Relaxed surfaces of GdCoAl4 (Cmcm)

Miller indices refer to the conventional cell with roughly a = 4.1 Å, b = 15.4 Å, c = 6.6 Å. A slab's termination, or an adsorbate's site, needn't be the most stable one. Unless it was free, the lattice is the bulk crystal's, which may come from another functional.

A (010) slab (32 Al, 8 Co and 8 Gd atoms), relaxed in r2SCAN:
48
Lattice="6.5187 0 0 0 8.0933 0 0 0 30.9756" pbc="T T F"
Al 0.107 0 7.924
Al 3.152 0 7.924
Al 4.889 1.816 8.873
Al 4.889 6.277 8.873
Gd 1.63 2.039 9.611
Gd 1.63 6.054 9.611
Al 3.613 0 10.725
Al 6.165 0 10.725
Al 3.641 4.047 10.738
Al 6.137 4.047 10.738
Co 4.889 2.054 11.189
Co 4.889 6.04 11.189
Co 1.63 4.047 11.912
Co 1.63 0 12.003
Al 0.343 2.019 12.512
Al 2.917 2.019 12.512
Al 0.343 6.074 12.512
Al 2.917 6.074 12.512
Gd 4.889 0 13.648
Gd 4.889 4.047 13.676
Al 1.63 4.047 14.221
Al 1.63 0 14.269
Al 0 2.028 15.488
Al 3.259 2.028 15.488
Al 0 6.065 15.488
Al 3.259 6.065 15.488
Al 4.889 0 16.707
Al 4.889 4.047 16.754
Gd 1.63 0 17.329
Gd 1.63 4.047 17.3
Al 3.602 2.019 18.464
Al 6.176 2.019 18.464
Al 3.602 6.074 18.464
Al 6.176 6.074 18.464
Co 4.889 0 18.973
Co 4.889 4.047 19.063
Co 1.63 2.054 19.786
Co 1.63 6.04 19.786
Al 0.381 4.047 20.237
Al 2.878 4.047 20.237
Al 0.354 0 20.25
Al 2.905 0 20.25
Gd 4.889 2.039 21.364
Gd 4.889 6.054 21.364
Al 1.63 1.817 22.102
Al 1.63 6.276 22.102
Al 3.366 0 23.05
Al 6.412 0 23.05

A (010) slab (16 Al, 4 Co and 4 Gd atoms, net moment 1.1 μB), relaxed in r2SCAN with the first 9 atoms held:
24
Lattice="4.0466 0 0 0 6.5187 0 0 0 29.7358" pbc="T T F"
Gd 2.023 4.889 12.403
Al 2.023 1.63 13.008
Al 0 0 14.248
Al 0 3.259 14.248
Al 2.023 4.889 15.488
Gd 2.023 1.63 16.093
Al 0 3.608 17.238
Al 0 6.17 17.238
Co 2.023 4.889 17.765
Al 0 4.889 7.649
Gd 0 1.63 8.36
Al 2.023 3.624 9.495
Al 2.023 6.154 9.495
Co 0 4.889 9.924
Co 2.023 1.63 10.689
Al 0 0.346 11.271
Al 0 2.913 11.271
Co 0 1.63 18.568
Al 2.023 0.344 19.012
Al 2.023 2.915 19.012
Gd 0 4.889 20.226
Al 0 1.63 20.913
Al 2.023 0.151 21.799
Al 2.023 3.108 21.799

A (112) slab (40 Al, 10 Co and 10 Gd atoms), relaxed in r2SCAN:
60
Lattice="8.056 0 0 -2.0327 10.1913 0 0 0 26.8987" pbc="T T F"
Al 5.739 0.423 7.721
Co 4.652 2.528 7.93
Al 4.749 4.914 8.14
Gd 5.213 7.906 8.224
Al 6.92 2.888 8.279
Al 0.529 0.521 8.529
Al -0.551 5.637 8.492
Al 2.323 6.664 8.537
Al 0.221 8.49 8.615
Gd 1.854 3.531 8.788
Co 2.495 8.973 8.95
Al 3.345 0.915 9.055
Al 4.69 3.289 10.201
Co 3.566 5.496 10.267
Gd 6.243 0.695 10.723
Al 5.801 5.912 10.724
Al 3.601 7.913 10.729
Al -1.518 8.705 10.942
Al -0.517 3.614 10.967
Al 1.21 1.299 11.122
Al 1.365 9.512 11.104
Gd 0.766 6.507 11.282
Co 3.422 1.752 11.489
Al 2.409 3.973 11.703
Al 3.627 6.245 12.666
Co 2.593 8.467 12.871
Al 4.629 0.701 13.244
Gd 5.258 3.698 13.181
Al 4.81 8.897 13.245
Al 7.547 1.506 13.449
Al 6.531 6.601 13.449
Al 2.41 2.311 13.654
Al 0.197 4.306 13.654
Gd -0.251 9.505 13.717
Co 2.414 4.736 14.027
Al 1.38 6.957 14.233
Al 2.597 9.23 15.196
Co 3.618 1.259 15.41
Gd 4.241 6.695 15.617
Al 5.829 1.712 15.777
Al 3.642 3.691 15.795
Al 5.524 9.588 15.932
Al 6.525 4.497 15.957
Gd 0.796 2.316 16.176
Al 1.406 5.289 16.17
Al -0.795 7.291 16.175
Co 1.441 7.706 16.632
Al 0.316 9.913 16.698
Al 3.695 2.096 17.843
Co 2.512 4.23 17.949
Gd 3.153 9.671 18.111
Al 4.785 4.712 18.283
Al 6.511 2.49 18.37
Al 2.684 6.538 18.362
Al 5.557 7.565 18.407
Al 0.119 0.122 18.62
Gd -0.207 5.296 18.675
Al 0.257 8.288 18.759
Co 2.387 0.483 18.968
Al 1.3 2.587 19.177

A (150) slab (40 Al, 10 Co and 10 Gd atoms), relaxed in r2SCAN:
60
Lattice="6.5187 0 0 0 12.7731 0 0 0 27.1024" pbc="T T F"
Co 4.889 5.567 7.672
Gd 4.889 8.534 8.434
Al 4.889 0.315 8.454
Al 3.616 3.623 8.527
Al 6.162 3.623 8.527
Al 0.21 11.121 8.6
Al 3.049 11.121 8.6
Al 1.63 8.762 8.666
Al 0.348 6.287 8.801
Al 2.912 6.287 8.801
Gd 1.63 1.15 8.882
Co 1.63 4.319 9.469
Co 4.889 2.097 9.927
Al 4.889 10.434 10.776
Gd 4.889 5.334 10.929
Al 3.611 0.236 11.006
Al 6.167 0.236 11.006
Al 0.325 2.961 11.102
Al 2.934 2.961 11.102
Al 0.016 8.039 11.069
Al 3.244 8.039 11.069
Al 1.63 5.656 11.331
Gd 1.63 10.718 11.382
Co 1.63 1.07 11.953
Co 4.889 11.746 12.668
Gd 4.889 2.089 13.317
Al 4.889 7.156 13.339
Al 3.612 9.82 13.458
Al 6.166 9.82 13.458
Al 0 4.807 13.551
Al 3.259 4.807 13.551
Al 0.353 12.568 13.644
Al 2.906 12.568 13.644
Al 1.63 2.459 13.763
Gd 1.63 7.526 13.785
Co 1.63 10.642 14.434
Co 4.889 8.544 15.149
Gd 4.889 11.67 15.719
Al 4.889 3.958 15.771
Al 3.275 1.576 16.033
Al 6.503 1.576 16.033
Al 3.584 6.653 15.999
Al 6.194 6.653 15.999
Al 0.352 9.378 16.096
Al 2.908 9.378 16.096
Gd 1.63 4.281 16.173
Al 1.63 11.954 16.326
Co 1.63 7.518 17.175
Co 4.889 5.295 17.633
Gd 4.889 8.465 18.22
Al 3.607 3.327 18.301
Al 6.171 3.327 18.301
Al 4.889 0.852 18.436
Al 3.47 11.267 18.501
Al 6.308 11.267 18.501
Al 0.357 5.992 18.575
Al 2.903 5.992 18.575
Al 1.63 9.3 18.648
Gd 1.63 1.08 18.668
Co 1.63 4.047 19.43

A (021) slab (48 Al, 12 Co and 12 Gd atoms), relaxed in r2SCAN:
72
Lattice="4.0466 0 0 0 20.3272 0 0 0 30.5173" pbc="T T F"
Gd 0 7.292 7.887
Gd 0 12.186 7.878
Al 2.023 9.862 8.032
Al 2.023 14.298 8.56
Al 0 4.219 8.678
Co 2.023 5.553 9.125
Co 0 15.543 9.068
Al 2.023 0.125 9.939
Al 0 9.887 9.887
Al 0 17.873 9.864
Al 2.023 7.751 10.047
Al 2.023 11.854 10.218
Al 0 1.944 10.312
Al 2.023 16.149 10.344
Al 0 5.921 10.632
Al 0 13.926 10.643
Al 2.023 3.811 10.651
Co 2.023 18.451 11.054
Co 0 8.152 11.373
Al 0 19.656 11.795
Al 2.023 9.413 11.988
Gd 0 11.599 12.674
Al 2.023 14.077 12.705
Gd 0 16.504 12.69
Gd 2.023 1.492 12.785
Al 0 3.883 12.75
Gd 2.023 6.32 12.906
Al 2.023 18.702 13.455
Al 0 8.47 13.697
Co 0 19.916 14.176
Co 2.023 9.71 14.311
Al 0 14.159 14.735
Al 2.023 3.993 14.913
Al 2.023 11.979 14.913
Al 0 1.844 15.006
Al 2.023 16.134 15.124
Al 0 5.995 15.394
Al 2.023 20.285 15.512
Al 0 10.15 15.605
Al 0 18.136 15.605
Al 2.023 7.971 15.783
Co 0 12.42 16.206
Co 2.023 2.213 16.341
Al 2.023 13.66 16.821
Al 0 3.427 17.063
Gd 0 15.809 17.612
Gd 0 0.31 17.732
Gd 2.023 5.625 17.828
Al 0 8.052 17.812
Gd 2.023 10.53 17.844
Al 2.023 18.246 17.767
Al 0 12.717 18.53
Al 2.023 2.473 18.722
Co 2.023 13.977 19.145
Co 0 3.678 19.464
Al 2.023 8.203 19.875
Al 2.023 16.209 19.886
Al 0 18.318 19.866
Al 0 5.98 20.174
Al 2.023 20.184 20.206
Al 0 10.275 20.3
Al 0 14.378 20.471
Al 0 1.677 20.578
Al 2.023 12.242 20.631
Al 2.023 4.256 20.654
Co 2.023 6.586 21.45
Co 0 16.576 21.392
Al 2.023 17.91 21.84
Al 0 7.831 21.958
Al 0 12.267 22.486
Gd 2.023 9.942 22.64
Gd 2.023 14.837 22.631
